Relaxed point defects in WNb6Ta9Cu16O48 (C2)

Each is one defect in a periodic cell, named by the atoms that it adds and removes. Nearby atoms may have rearranged, and its site needn't be the most stable one. Unless it was free, the lattice is the bulk crystal's, which may come from another functional.

One O vacancy (Cu16Nb6O47Ta9W, net moment 1 μB), relaxed in r2SCAN:
79
Lattice="6.6956 0 9.5217 -0.0512 8.5734 9.5278 -0.0512 -8.5734 9.5278" pbc="T T T"
Ta 1.433 0.057 2.415
O 0.642 -1.345 3.545
O 0.611 1.422 3.533
Nb 0.004 -2.566 4.811
O 1.679 2.876 5.644
O 1.678 -2.911 5.718
O 3.454 0.011 6.438
Ta 1.36 -4.438 7.25
Ta 1.453 4.197 7.174
Cu 1.927 -0.02 7.408
O 0.668 -5.826 8.319
O 0.59 -2.97 8.308
O 0.292 -0.046 8.276
O 0.636 2.825 8.27
O 0.66 5.603 8.317
Cu 3.293 -1.342 9.405
Cu 3.302 1.326 9.399
O 1.563 -7.178 10.434
O 1.698 -1.405 10.383
O 1.706 1.378 10.366
O 1.536 7.244 10.471
Cu 5.075 0.072 11.211
O 3.417 -4.34 11.276
O 3.425 4.511 11.26
Ta 1.643 0.004 11.84
Cu 1.898 -4.299 12.226
O 3.408 -0.006 12.201
Cu 1.913 4.388 12.21
O 0.829 1.388 12.993
O 0.278 -4.241 13.074
O 0.827 -1.352 13.057
O 0.295 4.311 13.054
O 4.874 2.956 13.344
O 4.9 -2.929 13.422
Nb -0.028 2.524 14.208
Cu 3.28 -5.644 14.263
Nb 0.03 -2.5 14.289
Nb 6.57 2.585 14.326
Cu 3.263 3.033 14.272
Cu 3.301 -3.027 14.357
Cu 3.288 5.648 14.382
O 1.655 2.882 15.192
O 1.68 -2.915 15.271
O 6.27 -4.353 15.527
O 5.837 1.38 15.545
O 6.256 4.298 15.536
O 5.853 -1.417 15.564
O 3.347 -0.023 16.131
Cu 4.643 -4.395 16.369
Cu 4.609 4.304 16.356
Ta 5.068 -0.033 16.68
Cu 1.825 0.029 17.087
O 3.106 -4.411 17.297
O 3.06 4.222 17.256
O 0.189 0.023 17.944
O 4.858 -7.1 17.992
O 4.855 7.14 18.022
O 4.83 -1.383 18.21
O 4.847 1.379 18.182
Ta 6.622 -1.713 19.031
Cu 3.163 1.366 19.035
Nb 6.564 6.816 18.993
Cu 3.169 -1.263 19.111
Nb 6.562 1.721 19.106
W 6.444 -6.896 19.221
O 5.792 -5.627 20.287
O 5.929 -2.875 20.342
O 6.266 0.002 20.309
O 5.934 2.968 20.309
O 5.783 5.744 20.312
Cu 4.615 0.052 21.133
Ta 5.032 -4.127 21.503
Ta 5.045 4.328 21.462
O 3.048 0.098 22.027
O 4.878 2.857 22.876
O 4.867 -2.798 22.964
O 5.918 1.332 24.95
O 5.955 -1.348 25.051
Ta 5.042 0.041 26.131
